Relaxed structures from a DFT study of Ni substituting for Al at the coincidence interface of NiAl(110) with Si-terminated 3C-SiC(111)

They can include metastable forms and reference structures, such as a clean host or a free molecule. Learned potentials proposed many of the starting structures, and made any amorphous part.

A periodic cell (Al59C56Ni61Si56), relaxed in r2SCAN with the first 48 atoms held:
232
Lattice="0 8.0993 0 -14.3177 0 0 -0.8607 0.5559 22.5271" pbc="T T T"
Ni -14.124 4.299 0.047
Ni -2.781 4.528 0.047
Al -9.763 6.338 0.011
Al -7.002 6.496 0.005
Ni -11.021 0.296 0.065
Ni -5.818 0.423 0.099
Ni -11.247 4.211 0.06
Ni -5.642 4.622 0.052
Ni -8.423 0.362 0.175
Si -0.983 2.911 19.941
Si -4.018 3.498 19.939
Si -2.995 0.574 19.981
Si -6.059 1.154 20.046
Si -12.248 2.318 19.992
Si -7.07 4.089 19.998
Si -10.185 4.643 19.998
Si -13.252 5.197 19.985
Si -1.98 5.768 19.963
Si -5.034 6.35 19.972
Si -8.126 6.944 19.963
Si -11.228 7.547 19.997
Si -14.271 8.115 19.969
Si -9.154 1.729 20.083
C -5.705 2.917 20.533
C -12.92 6.954 20.512
C -13.958 1.771 20.632
C -2.678 2.324 20.575
C -11.867 4.051 20.627
C -14.94 4.632 20.563
C -3.672 5.217 20.558
C -6.752 5.821 20.614
C -9.829 6.373 20.64
C -1.64 7.537 20.566
C -7.776 0.564 20.729
C -10.888 1.192 20.685
C -8.787 3.513 20.653
C -4.682 8.102 20.661
Ni -14.864 0.825 22.399
Ni -3.714 1.017 22.411
Al -13.605 2.851 22.443
Al -10.721 2.905 22.385
Al -2.242 3.004 22.447
Ni -9.293 4.966 22.406
Al -13.447 6.874 22.447
Al -7.948 3.015 22.503
Al -5.167 3.062 22.468
Al -2.092 6.977 22.46
Al -5.022 7.127 22.519
Al -1.282 0.375 1.846
Al -12.695 0.33 1.914
Al -4.184 0.421 1.947
Ni -14.186 2.37 1.926
Ni -2.782 2.424 1.891
Ni -5.649 2.45 1.944
Ni -14.107 6.421 1.869
Ni -11.243 6.396 1.937
Ni -2.701 6.467 1.938
Ni -11.274 2.329 1.971
Ni -8.471 2.385 1.979
Al -12.705 4.376 1.979
Al -9.84 4.387 1.993
Al -7.049 4.442 2.002
Al -1.288 4.422 1.96
Al -4.183 4.462 1.996
Ni -8.426 6.457 2.037
Ni -5.605 6.504 2.029
Al -9.85 0.348 2.097
Al -7.041 0.401 2.112
Ni -14.175 0.394 3.899
Ni -2.71 0.356 3.905
Ni -11.326 0.389 4.027
Ni -5.577 0.36 4.028
Al -12.747 2.389 3.981
Al -4.162 2.405 4.004
Al -1.317 2.392 3.957
Ni -14.164 4.411 3.968
Ni -11.303 4.403 3.994
Ni -8.455 4.428 4.029
Ni -5.596 4.447 4.01
Ni -2.721 4.443 3.993
Al -12.733 6.447 3.987
Al -4.141 6.459 3.997
Al -1.25 6.458 3.951
Ni -8.452 0.371 4.114
Al -9.873 2.4 4.05
Al -7.015 2.413 4.058
Al -9.898 6.437 4.062
Al -7.028 6.446 4.071
Al -1.283 0.379 5.946
Al -12.785 0.379 6.002
Al -4.123 0.379 5.988
Ni -14.201 2.405 5.998
Ni -11.343 2.396 6.046
Al -12.745 4.431 6.003
Al -4.156 4.414 6.019
Al -1.285 4.426 5.965
Ni -14.166 6.44 6.048
Ni -5.569 6.442 6.048
Ni -2.692 6.439 5.995
Al -9.91 0.378 6.067
Al -6.99 0.379 6.073
Ni -8.446 2.382 6.106
Ni -5.562 2.388 6.107
Ni -2.722 2.421 6.069
Al -9.899 4.431 6.069
Al -7.021 4.412 6.077
Ni -11.359 6.466 6.107
Ni -8.465 6.464 6.098
Ni -14.238 4.417 7.943
Ni -5.509 0.331 8.044
Ni -2.693 0.308 7.956
Ni -14.208 0.437 8.007
Ni -11.384 0.426 8.024
Ni -8.443 0.387 8.048
Ni -2.67 4.461 7.986
Al -4.096 6.425 8.027
Al -9.926 2.422 8.102
Al -1.344 2.411 8.092
Al -12.822 2.472 8.059
Ni -11.376 4.436 8.066
Ni -8.488 4.43 8.13
Ni -5.536 4.409 8.094
Al -6.996 6.439 8.078
Al -9.93 6.478 8.118
Al -1.244 6.474 8.061
Al -6.987 2.399 8.152
Al -4.107 2.377 8.155
Al -12.799 6.434 8.189
Al -4.091 0.327 10.04
Al -1.341 0.44 10.016
Al -12.776 0.481 10.026
Al -4.066 4.401 10.033
Ni -5.445 6.422 10.024
Al -9.925 0.426 10.062
Al -6.982 0.356 10.059
Ni -8.547 2.345 10.121
Ni -14.306 2.485 10.09
Ni -11.532 2.491 10.051
Al -10.003 4.494 10.061
Al -7.022 4.464 10.064
Al -1.164 4.502 10.054
Ni -12.903 4.607 10.09
Ni -2.611 6.375 10.063
Ni -8.409 6.554 10.064
Ni -11.368 6.63 10.198
Ni -5.523 2.302 10.267
Ni -14.19 6.699 10.306
Ni -2.752 2.33 10.842
Si -12.191 2.296 12.322
Si -13.243 5.194 12.313
Si -2.05 5.791 12.341
Si -5.119 6.34 12.332
Si -6.077 1.161 12.433
Si -9.13 1.731 12.39
Si -0.926 2.857 12.365
Si -8.159 6.886 12.377
Si -11.196 7.436 12.423
Si -14.253 7.986 12.413
Si -3.017 0.544 12.478
Si -4.089 3.437 12.488
Si -7.142 4.02 12.496
Si -10.191 4.611 12.5
C -7.783 0.549 13.042
C -10.843 1.118 13.017
C -13.903 1.677 12.994
C -2.667 2.304 13.041
C -0.65 4.619 12.987
C -3.736 5.199 13.028
C -4.728 8.075 13.043
C -5.767 2.876 13.121
C -8.827 3.446 13.12
C -11.899 4.022 13.057
C -6.783 5.774 13.082
C -9.83 6.342 13.122
C -12.889 6.892 13.097
C -1.659 7.497 13.065
Si -7.791 0.559 14.949
Si -10.855 1.135 14.931
Si -13.92 1.708 14.913
Si -11.893 4.028 14.947
Si -0.64 4.615 14.901
Si -3.717 5.196 14.931
Si -4.728 8.078 14.945
Si -2.677 2.304 14.952
Si -5.76 2.875 15.002
Si -8.823 3.449 14.997
Si -6.776 5.775 14.961
Si -9.834 6.35 14.986
Si -12.898 6.91 14.965
Si -1.656 7.498 14.952
C -1.313 1.149 15.546
C -13.598 3.454 15.542
C -2.339 4.049 15.536
C -12.556 0.566 15.563
C -4.379 1.721 15.573
C -7.456 2.294 15.616
C -10.526 2.873 15.596
C -5.407 4.626 15.582
C -8.469 5.198 15.604
C -11.534 5.767 15.597
C -14.607 6.347 15.561
C -3.361 6.933 15.561
C -6.424 7.517 15.58
C -9.489 8.1 15.591
Si -1.318 1.155 17.443
Si -13.594 3.469 17.442
Si -2.335 4.055 17.432
Si -12.566 0.575 17.459
Si -4.382 1.727 17.472
Si -7.449 2.303 17.514
Si -10.521 2.882 17.495
Si -5.401 4.63 17.467
Si -8.467 5.198 17.483
Si -11.54 5.773 17.48
Si -14.604 6.355 17.456
Si -3.355 6.94 17.456
Si -6.42 7.524 17.471
Si -9.494 8.108 17.483
C -3.016 0.582 18.081
C -6.083 1.148 18.127
C -12.232 2.315 18.099
C -0.977 2.897 18.052
C -4.027 3.478 18.05
C -7.101 4.058 18.103
C -10.166 4.627 18.11
C -13.238 5.197 18.076
C -1.987 5.792 18.06
C -5.056 6.378 18.083
C -8.126 6.954 18.093
C -11.188 7.529 18.102
C -14.27 8.114 18.068
C -9.153 1.736 18.163

A periodic cell (Al59C56Ni61Si56), relaxed in r2SCAN with the first 48 atoms held:
232
Lattice="0 8.0993 0 -14.3177 0 0 -0.8607 0.5559 22.5271" pbc="T T T"
Ni -14.124 4.299 0.047
Ni -2.781 4.528 0.047
Al -9.763 6.338 0.011
Al -7.002 6.496 0.005
Ni -11.021 0.296 0.065
Ni -5.818 0.423 0.099
Ni -11.247 4.211 0.06
Ni -5.642 4.622 0.052
Ni -8.423 0.362 0.175
Si -0.983 2.911 19.941
Si -4.018 3.498 19.939
Si -2.995 0.574 19.981
Si -6.059 1.154 20.046
Si -12.248 2.318 19.992
Si -7.07 4.089 19.998
Si -10.185 4.643 19.998
Si -13.252 5.197 19.985
Si -1.98 5.768 19.963
Si -5.034 6.35 19.972
Si -8.126 6.944 19.963
Si -11.228 7.547 19.997
Si -14.271 8.115 19.969
Si -9.154 1.729 20.083
C -5.705 2.917 20.533
C -12.92 6.954 20.512
C -13.958 1.771 20.632
C -2.678 2.324 20.575
C -11.867 4.051 20.627
C -14.94 4.632 20.563
C -3.672 5.217 20.558
C -6.752 5.821 20.614
C -9.829 6.373 20.64
C -1.64 7.537 20.566
C -7.776 0.564 20.729
C -10.888 1.192 20.685
C -8.787 3.513 20.653
C -4.682 8.102 20.661
Ni -14.864 0.825 22.399
Ni -3.714 1.017 22.411
Al -13.605 2.851 22.443
Al -10.721 2.905 22.385
Al -2.242 3.004 22.447
Ni -9.293 4.966 22.406
Al -13.447 6.874 22.447
Al -7.948 3.015 22.503
Al -5.167 3.062 22.468
Al -2.092 6.977 22.46
Al -5.022 7.127 22.519
Al -1.28 0.362 1.843
Al -12.688 0.314 1.908
Al -4.175 0.406 1.949
Ni -14.181 2.352 1.932
Ni -5.637 2.433 1.947
Ni -2.776 2.412 1.896
Ni -14.103 6.406 1.863
Ni -11.238 6.377 1.934
Ni -2.697 6.453 1.935
Ni -11.267 2.312 1.978
Ni -8.458 2.364 1.983
Al -12.703 4.356 1.983
Al -9.831 4.367 1.992
Al -7.035 4.423 2.002
Al -4.173 4.443 1.997
Al -1.281 4.404 1.961
Ni -8.411 6.437 2.034
Ni -5.589 6.487 2.031
Al -9.838 0.326 2.096
Al -7.027 0.379 2.118
Ni -14.164 0.349 3.882
Ni -2.698 0.316 3.907
Al -1.243 6.417 3.943
Ni -11.314 0.348 4.016
Ni -5.547 0.318 4.043
Al -12.747 2.348 3.992
Al -1.302 2.35 3.969
Al -9.856 2.357 4.049
Al -4.133 2.36 4.019
Ni -14.16 4.377 3.984
Ni -11.293 4.356 3.994
Ni -8.43 4.379 4.02
Ni -5.57 4.399 4.009
Ni -2.7 4.396 3.991
Al -12.722 6.404 3.98
Al -9.874 6.393 4.05
Al -4.118 6.415 4.006
Ni -8.43 0.33 4.12
Al -6.989 2.368 4.061
Al -7.003 6.402 4.071
Al -1.262 0.309 5.932
Al -12.766 0.314 5.987
Al -4.078 0.313 6.011
Ni -14.205 2.348 6.041
Ni -11.327 2.339 6.04
Al -4.126 4.343 6.02
Al -12.734 4.365 6.014
Al -1.264 4.356 5.987
Ni -14.167 6.365 6.023
Ni -2.658 6.362 6.006
Al -9.897 0.317 6.065
Al -6.956 0.315 6.081
Ni -8.419 2.314 6.099
Ni -5.527 2.314 6.108
Ni -2.664 2.343 6.12
Al -9.866 4.367 6.052
Al -6.991 4.351 6.065
Ni -11.321 6.396 6.07
Ni -8.439 6.409 6.095
Ni -5.536 6.381 6.053
Ni -14.191 0.3 7.943
Ni -2.622 0.224 7.973
Ni -11.373 0.347 8.045
Ni -8.418 0.314 8.04
Al -12.806 2.338 8.041
Ni -14.214 4.323 8.008
Ni -2.642 4.354 7.982
Al -4.053 6.345 8.033
Ni -5.452 0.264 8.063
Al -9.899 2.338 8.079
Al -6.956 2.318 8.143
Ni -8.436 4.347 8.108
Ni -5.518 4.334 8.08
Ni -11.338 4.35 8.058
Al -12.756 6.378 8.089
Al -9.896 6.394 8.105
Al -6.962 6.372 8.078
Al -1.206 6.393 8.125
Al -4.07 2.305 8.16
Al -1.313 2.238 8.274
Al -12.877 0.314 9.999
Al -9.889 0.316 10.047
Al -3.921 0.262 10.021
Ni -11.477 2.331 10.032
Al -4.079 4.344 10.028
Al -12.745 4.373 10.024
Ni -5.416 6.378 10.018
Al -6.941 0.274 10.056
Ni -1.166 0.28 10.145
Ni -8.541 2.254 10.089
Al -1.287 4.313 10.057
Al -9.894 4.386 10.053
Al -6.982 4.38 10.06
Ni -2.574 6.275 10.089
Ni -8.383 6.478 10.064
Ni -5.502 2.203 10.222
Ni -14.18 2.413 10.246
Ni -11.339 6.537 10.163
Ni -14.105 6.307 10.265
Ni -2.772 2.336 10.829
Si -12.231 2.314 12.32
Si -5.132 6.345 12.331
Si -14.34 8.074 12.348
Si -6.089 1.167 12.42
Si -9.149 1.747 12.368
Si -0.955 2.879 12.402
Si -13.321 5.263 12.417
Si -2.067 5.795 12.352
Si -8.176 6.897 12.376
Si -11.228 7.457 12.401
Si -3.018 0.542 12.453
Si -4.103 3.433 12.49
Si -7.157 4.038 12.494
Si -10.22 4.641 12.485
C -7.803 0.563 13.033
C -10.867 1.141 13
C -13.929 1.713 13.023
C -2.684 2.302 13.046
C -11.943 4.06 13.038
C -0.689 4.635 13.033
C -3.753 5.198 13.031
C -4.739 8.082 13.034
C -5.786 2.883 13.117
C -8.854 3.464 13.105
C -6.8 5.787 13.084
C -9.858 6.365 13.114
C -12.944 6.971 13.074
C -1.682 7.498 13.074
Si -7.806 0.571 14.941
Si -10.873 1.153 14.922
Si -13.937 1.727 14.928
Si -11.917 4.05 14.942
Si -0.664 4.627 14.933
Si -3.733 5.202 14.933
Si -4.742 8.086 14.937
Si -2.694 2.307 14.956
Si -5.776 2.883 14.997
Si -8.841 3.464 14.986
Si -6.791 5.787 14.959
Si -9.852 6.367 14.978
Si -12.925 6.949 14.956
Si -1.671 7.507 14.954
C -2.359 4.053 15.547
C -12.57 0.588 15.569
C -1.327 1.157 15.552
C -4.395 1.727 15.572
C -7.474 2.306 15.609
C -10.546 2.891 15.584
C -13.613 3.471 15.554
C -5.424 4.634 15.582
C -8.487 5.211 15.598
C -11.558 5.791 15.581
C -14.621 6.363 15.57
C -3.375 6.94 15.561
C -6.439 7.528 15.576
C -9.506 8.115 15.584
Si -1.328 1.161 17.446
Si -13.602 3.477 17.449
Si -2.348 4.06 17.439
Si -12.573 0.585 17.462
Si -4.393 1.732 17.471
Si -7.46 2.311 17.509
Si -10.531 2.892 17.49
Si -5.412 4.635 17.466
Si -8.478 5.206 17.478
Si -11.552 5.785 17.473
Si -14.612 6.365 17.461
Si -3.365 6.945 17.455
Si -6.429 7.531 17.467
Si -9.504 8.117 17.479
C -3.024 0.586 18.081
C -6.093 1.154 18.126
C -12.238 2.323 18.101
C -0.985 2.903 18.055
C -4.038 3.482 18.052
C -7.111 4.064 18.102
C -10.177 4.636 18.105
C -13.244 5.206 18.078
C -1.995 5.798 18.062
C -5.064 6.383 18.082
C -8.134 6.961 18.091
C -11.196 7.537 18.101
C -14.277 8.122 18.071
C -9.162 1.744 18.159

A periodic cell (Al59C56Ni61Si56), relaxed in r2SCAN with the first 48 atoms held:
232
Lattice="0 8.0993 0 -14.3177 0 0 -0.8607 0.5559 22.5271" pbc="T T T"
Ni -14.124 4.299 0.047
Ni -2.781 4.528 0.047
Al -9.763 6.338 0.011
Al -7.002 6.496 0.005
Ni -11.021 0.296 0.065
Ni -5.818 0.423 0.099
Ni -11.247 4.211 0.06
Ni -5.642 4.622 0.052
Ni -8.423 0.362 0.175
Si -0.983 2.911 19.941
Si -4.018 3.498 19.939
Si -2.995 0.574 19.981
Si -6.059 1.154 20.046
Si -12.248 2.318 19.992
Si -7.07 4.089 19.998
Si -10.185 4.643 19.998
Si -13.252 5.197 19.985
Si -1.98 5.768 19.963
Si -5.034 6.35 19.972
Si -8.126 6.944 19.963
Si -11.228 7.547 19.997
Si -14.271 8.115 19.969
Si -9.154 1.729 20.083
C -5.705 2.917 20.533
C -12.92 6.954 20.512
C -13.958 1.771 20.632
C -2.678 2.324 20.575
C -11.867 4.051 20.627
C -14.94 4.632 20.563
C -3.672 5.217 20.558
C -6.752 5.821 20.614
C -9.829 6.373 20.64
C -1.64 7.537 20.566
C -7.776 0.564 20.729
C -10.888 1.192 20.685
C -8.787 3.513 20.653
C -4.682 8.102 20.661
Ni -14.864 0.825 22.399
Ni -3.714 1.017 22.411
Al -13.605 2.851 22.443
Al -10.721 2.905 22.385
Al -2.242 3.004 22.447
Ni -9.293 4.966 22.406
Al -13.447 6.874 22.447
Al -7.948 3.015 22.503
Al -5.167 3.062 22.468
Al -2.092 6.977 22.46
Al -5.022 7.127 22.519
Al -1.278 0.383 1.845
Al -12.694 0.337 1.917
Al -4.182 0.429 1.944
Ni -14.185 2.378 1.938
Ni -2.779 2.431 1.896
Ni -14.106 6.426 1.868
Ni -11.24 6.402 1.937
Ni -2.696 6.478 1.93
Ni -11.271 2.335 1.98
Ni -8.464 2.392 1.98
Ni -5.644 2.458 1.95
Al -12.703 4.383 1.983
Al -9.835 4.393 1.995
Al -7.042 4.449 2.001
Al -1.288 4.429 1.962
Al -4.18 4.469 1.996
Ni -8.419 6.464 2.037
Ni -5.601 6.511 2.02
Al -9.844 0.357 2.099
Al -7.036 0.411 2.112
Ni -14.174 0.412 3.907
Ni -2.705 0.375 3.901
Al -1.254 6.474 3.949
Ni -11.318 0.408 4.029
Ni -5.566 0.377 4.023
Al -12.742 2.407 3.988
Al -4.157 2.42 4.016
Al -1.324 2.41 3.972
Ni -14.168 4.425 3.975
Ni -11.297 4.419 4.001
Ni -8.436 4.441 4.024
Ni -5.583 4.468 4.011
Ni -2.717 4.454 3.994
Al -12.73 6.464 3.985
Al -4.13 6.477 3.988
Ni -8.436 0.392 4.119
Al -9.857 2.418 4.052
Al -6.992 2.429 4.073
Al -9.882 6.454 4.054
Al -7.012 6.464 4.068
Al -12.782 0.409 6.01
Al -4.113 0.396 5.98
Al -1.288 0.408 5.954
Ni -14.199 2.445 5.995
Ni -11.326 2.432 6.048
Al -4.148 4.441 6.015
Al -1.288 4.449 5.987
Al -12.742 4.468 6.015
Ni -14.18 6.468 6.026
Ni -5.543 6.46 6.04
Ni -2.694 6.459 5.997
Al -9.888 0.413 6.072
Al -6.96 0.408 6.074
Ni -8.422 2.408 6.113
Ni -2.747 2.441 6.112
Al -6.999 4.434 6.07
Al -9.877 4.459 6.06
Ni -11.332 6.504 6.079
Ni -8.447 6.495 6.09
Ni -5.518 2.41 6.17
Ni -2.688 0.36 7.935
Ni -5.484 0.349 8.032
Ni -14.245 0.474 8.033
Ni -11.352 0.476 8.034
Al -12.804 2.469 8.026
Ni -14.219 4.466 8.006
Ni -2.725 4.472 7.982
Ni -8.388 0.426 8.057
Al -9.889 2.463 8.106
Al -1.341 2.453 8.085
Ni -5.5 4.435 8.071
Ni -11.355 4.484 8.082
Ni -8.445 4.468 8.104
Al -12.784 6.532 8.097
Al -9.899 6.518 8.101
Al -6.961 6.475 8.059
Al -4.077 6.497 8.076
Al -1.257 6.491 8.072
Al -6.952 2.44 8.173
Al -4.102 2.339 8.36
Al -6.872 0.409 10.042
Al -12.796 0.478 10.022
Al -1.42 0.454 10.019
Ni -11.493 2.473 10.041
Al -12.797 4.544 10.024
Al -1.311 4.481 10.033
Al -6.999 4.552 10.042
Ni -5.44 6.493 10.027
Ni -8.37 6.608 10.04
Al -9.875 0.453 10.053
Ni -8.502 2.391 10.136
Ni -14.285 2.519 10.053
Al -9.905 4.534 10.059
Al -4.11 4.489 10.064
Ni -2.625 6.414 10.116
Ni -11.336 6.667 10.139
Ni -3.975 0.438 10.153
Ni -14.181 6.627 10.276
Ni -5.629 2.481 10.463
Ni -2.675 2.5 10.743
Si -12.199 2.288 12.322
Si -5.118 6.333 12.328
Si -3.073 0.522 12.354
Si -9.136 1.716 12.39
Si -0.948 2.856 12.363
Si -13.291 5.222 12.438
Si -2.062 5.787 12.355
Si -8.167 6.874 12.357
Si -11.207 7.431 12.403
Si -14.277 7.992 12.406
Si -6.076 1.125 12.456
Si -4.079 3.426 12.48
Si -7.142 3.981 12.488
Si -10.199 4.607 12.491
C -7.792 0.533 13.039
C -10.852 1.113 13.016
C -13.913 1.681 12.989
C -2.683 2.269 13.015
C -0.677 4.611 13.02
C -3.745 5.186 13.035
C -1.685 7.505 13.043
C -5.764 2.853 13.117
C -8.835 3.432 13.113
C -11.917 4.026 13.054
C -6.79 5.746 13.056
C -9.839 6.337 13.114
C -12.901 6.917 13.116
C -4.743 8.052 13.056
Si -7.797 0.549 14.947
Si -10.862 1.131 14.93
Si -13.928 1.707 14.911
Si -2.684 2.288 14.932
Si -0.657 4.609 14.923
Si -3.725 5.188 14.934
Si -6.782 5.761 14.948
Si -1.671 7.501 14.934
Si -4.732 8.065 14.946
Si -5.76 2.863 15.004
Si -8.828 3.442 14.993
Si -11.901 4.028 14.952
Si -9.84 6.346 14.978
Si -12.906 6.919 14.979
C -1.318 1.145 15.541
C -13.605 3.451 15.547
C -2.352 4.035 15.538
C -12.562 0.57 15.57
C -4.383 1.71 15.571
C -7.46 2.286 15.611
C -10.532 2.87 15.592
C -5.415 4.616 15.579
C -8.475 5.191 15.597
C -11.541 5.767 15.595
C -14.619 6.349 15.561
C -3.365 6.924 15.562
C -6.432 7.503 15.574
C -9.496 8.095 15.588
Si -1.323 1.152 17.439
Si -13.598 3.466 17.445
Si -2.342 4.048 17.433
Si -12.57 0.576 17.463
Si -4.384 1.722 17.471
Si -7.452 2.299 17.511
Si -10.524 2.881 17.494
Si -5.406 4.625 17.466
Si -8.471 5.195 17.479
Si -11.543 5.772 17.48
Si -14.612 6.356 17.456
Si -3.357 6.935 17.455
Si -6.425 7.517 17.467
Si -9.498 8.105 17.481
C -3.018 0.578 18.08
C -6.086 1.143 18.124
C -12.234 2.315 18.101
C -0.981 2.894 18.052
C -4.033 3.473 18.051
C -7.105 4.054 18.102
C -10.169 4.625 18.108
C -13.242 5.197 18.075
C -1.991 5.787 18.061
C -5.059 6.373 18.081
C -8.13 6.95 18.092
C -11.192 7.528 18.102
C -14.274 8.114 18.068
C -9.156 1.733 18.16

A periodic cell (Al59C56Ni61Si56), relaxed in r2SCAN with the first 48 atoms held:
232
Lattice="0 8.0993 0 -14.3177 0 0 -0.8607 0.5559 22.5271" pbc="T T T"
Ni -14.124 4.299 0.047
Ni -2.781 4.528 0.047
Al -9.763 6.338 0.011
Al -7.002 6.496 0.005
Ni -11.021 0.296 0.065
Ni -5.818 0.423 0.099
Ni -11.247 4.211 0.06
Ni -5.642 4.622 0.052
Ni -8.423 0.362 0.175
Si -0.983 2.911 19.941
Si -4.018 3.498 19.939
Si -2.995 0.574 19.981
Si -6.059 1.154 20.046
Si -12.248 2.318 19.992
Si -7.07 4.089 19.998
Si -10.185 4.643 19.998
Si -13.252 5.197 19.985
Si -1.98 5.768 19.963
Si -5.034 6.35 19.972
Si -8.126 6.944 19.963
Si -11.228 7.547 19.997
Si -14.271 8.115 19.969
Si -9.154 1.729 20.083
C -5.705 2.917 20.533
C -12.92 6.954 20.512
C -13.958 1.771 20.632
C -2.678 2.324 20.575
C -11.867 4.051 20.627
C -14.94 4.632 20.563
C -3.672 5.217 20.558
C -6.752 5.821 20.614
C -9.829 6.373 20.64
C -1.64 7.537 20.566
C -7.776 0.564 20.729
C -10.888 1.192 20.685
C -8.787 3.513 20.653
C -4.682 8.102 20.661
Ni -14.864 0.825 22.399
Ni -3.714 1.017 22.411
Al -13.605 2.851 22.443
Al -10.721 2.905 22.385
Al -2.242 3.004 22.447
Ni -9.293 4.966 22.406
Al -13.447 6.874 22.447
Al -7.948 3.015 22.503
Al -5.167 3.062 22.468
Al -2.092 6.977 22.46
Al -5.022 7.127 22.519
Al -1.282 0.376 1.845
Al -12.691 0.327 1.909
Al -4.181 0.42 1.946
Ni -14.181 2.368 1.927
Ni -2.781 2.426 1.891
Ni -5.645 2.45 1.943
Ni -14.107 6.419 1.869
Ni -11.238 6.394 1.936
Ni -2.696 6.469 1.93
Ni -11.268 2.326 1.976
Ni -8.464 2.383 1.973
Al -12.701 4.375 1.979
Al -9.834 4.385 1.99
Al -7.04 4.441 2.002
Al -1.288 4.421 1.962
Al -4.181 4.461 1.996
Ni -8.415 6.455 2.04
Ni -5.6 6.503 2.023
Al -9.842 0.345 2.094
Al -7.032 0.399 2.114
Ni -14.163 0.389 3.885
Ni -2.707 0.357 3.911
Al -1.249 6.453 3.944
Ni -11.315 0.384 4.017
Ni -5.562 0.357 4.034
Al -12.738 2.384 3.98
Al -9.857 2.396 4.047
Al -4.155 2.399 4.001
Al -1.31 2.387 3.952
Ni -14.155 4.405 3.969
Ni -11.295 4.397 3.995
Ni -8.443 4.423 4.019
Ni -5.58 4.439 4.017
Ni -2.719 4.432 3.997
Al -12.726 6.441 3.985
Al -4.133 6.454 3.99
Ni -8.443 0.365 4.111
Al -7.006 2.407 4.052
Al -9.881 6.43 4.058
Al -7.006 6.441 4.076
Al -1.268 0.376 5.934
Al -4.112 0.335 6.009
Al -12.773 0.368 5.996
Ni -14.188 2.407 5.986
Ni -11.322 2.394 6.041
Ni -2.727 2.403 6.049
Al -12.737 4.428 6.013
Al -4.149 4.445 6.043
Al -1.273 4.406 5.969
Ni -14.176 6.428 6.034
Ni -2.659 6.427 5.968
Al -9.894 0.369 6.064
Al -6.973 0.373 6.065
Ni -8.428 2.37 6.102
Ni -5.539 2.383 6.088
Al -9.875 4.422 6.06
Al -7.006 4.402 6.062
Ni -5.55 6.44 6.052
Ni -11.334 6.458 6.084
Ni -8.442 6.457 6.104
Ni -2.677 0.293 7.942
Ni -5.495 0.329 8.034
Ni -14.223 0.412 8.005
Ni -11.354 0.42 8.031
Ni -8.407 0.363 8.043
Al -12.806 2.412 8.021
Ni -14.222 4.405 8.002
Ni -2.69 4.427 7.963
Ni -4.07 6.409 8.015
Al -9.894 2.406 8.092
Al -6.957 2.373 8.146
Al -4.092 2.351 8.139
Al -1.344 2.379 8.066
Ni -11.354 4.422 8.08
Ni -8.433 4.413 8.113
Ni -5.536 4.373 8.083
Al -6.921 6.421 8.076
Al -1.29 6.435 8.062
Al -12.784 6.469 8.102
Al -9.9 6.454 8.107
Al -4.05 0.265 9.989
Al -12.788 0.404 10.014
Al -9.883 0.377 10.05
Al -1.303 0.353 10.023
Ni -11.493 2.41 10.036
Al -4.084 4.377 9.995
Al -1.315 4.379 10.021
Al -12.793 4.462 10.022
Ni -5.394 6.389 10.017
Ni -8.373 6.527 10.049
Al -6.946 0.325 10.056
Ni -8.528 2.311 10.11
Ni -14.29 2.448 10.067
Al -6.991 4.434 10.068
Al -9.901 4.456 10.061
Ni -2.624 6.314 10.081
Ni -11.337 6.593 10.16
Ni -5.481 2.261 10.252
Ni -14.152 6.505 10.297
Ni -2.737 2.282 10.834
Si -12.2 2.29 12.32
Si -2.067 5.787 12.339
Si -5.134 6.336 12.323
Si -6.084 1.16 12.429
Si -9.137 1.731 12.382
Si -0.939 2.854 12.373
Si -13.298 5.232 12.427
Si -8.17 6.884 12.372
Si -11.206 7.436 12.411
Si -14.269 7.998 12.419
Si -3.028 0.538 12.473
Si -4.103 3.427 12.473
Si -7.155 4.021 12.497
Si -10.206 4.62 12.491
C -7.792 0.548 13.038
C -10.851 1.12 13.015
C -13.911 1.683 13.002
C -2.679 2.299 13.043
C -11.925 4.033 13.049
C -0.681 4.615 13.016
C -3.75 5.191 13.024
C -4.738 8.071 13.04
C -5.78 2.874 13.12
C -8.845 3.447 13.116
C -6.795 5.774 13.082
C -9.842 6.345 13.121
C -12.898 6.921 13.122
C -1.668 7.492 13.065
Si -7.799 0.56 14.946
Si -10.862 1.138 14.93
Si -13.928 1.71 14.92
Si -11.905 4.032 14.95
Si -0.659 4.613 14.923
Si -3.729 5.193 14.929
Si -4.737 8.076 14.942
Si -2.688 2.301 14.952
Si -5.769 2.875 15
Si -8.833 3.451 14.994
Si -6.785 5.776 14.959
Si -9.841 6.352 14.984
Si -12.905 6.923 14.984
Si -1.666 7.497 14.953
C -1.32 1.148 15.547
C -13.607 3.456 15.548
C -2.353 4.046 15.544
C -12.562 0.574 15.573
C -4.388 1.719 15.572
C -7.465 2.295 15.614
C -10.537 2.876 15.592
C -5.417 4.626 15.581
C -8.478 5.199 15.603
C -11.542 5.77 15.597
C -14.615 6.349 15.568
C -3.369 6.93 15.559
C -6.433 7.517 15.578
C -9.497 8.102 15.589
Si -1.324 1.155 17.444
Si -13.599 3.469 17.447
Si -2.344 4.054 17.437
Si -12.57 0.579 17.465
Si -4.388 1.727 17.472
Si -7.455 2.304 17.512
Si -10.526 2.884 17.495
Si -5.407 4.63 17.466
Si -8.472 5.199 17.482
Si -11.544 5.774 17.482
Si -14.61 6.357 17.461
Si -3.36 6.939 17.455
Si -6.425 7.524 17.47
Si -9.498 8.109 17.482
C -3.02 0.581 18.08
C -6.088 1.148 18.127
C -12.235 2.318 18.102
C -0.982 2.897 18.053
C -4.034 3.477 18.051
C -7.106 4.058 18.103
C -10.171 4.628 18.11
C -13.242 5.198 18.077
C -1.992 5.792 18.061
C -5.06 6.378 18.082
C -8.13 6.954 18.092
C -11.192 7.53 18.102
C -14.274 8.116 18.069
C -9.158 1.737 18.161
